Relaxed crystal structures

ZnNb4Se8 (F-43m), relaxed in r2SCAN+rVV10:
{"group": "F-43m", "cell": {"a": 10.428}, "sites": [["Zn", "4a", 0, 0, 0], ["Nb", "16e", 0.6047, 0.6047, 0.6047], ["Se", "16e", 0.3653, 0.3653, 0.3653], ["Se", "16e", 0.8656, 0.8656, 0.8656]]}

KNaNb2Se4 (P-3m1), relaxed in r2SCAN+rVV10:
{"group": "P-3m1", "cell": {"a": 3.58, "c": 15.354}, "sites": [["K", "1a", 0, 0, 0], ["Na", "1b", 0, 0, 0.5], ["Nb", "2d", "2/3", "1/3", 0.2613], ["Se", "2d", "1/3", "2/3", 0.1557], ["Se", "2d", "1/3", "2/3", 0.3678]]}
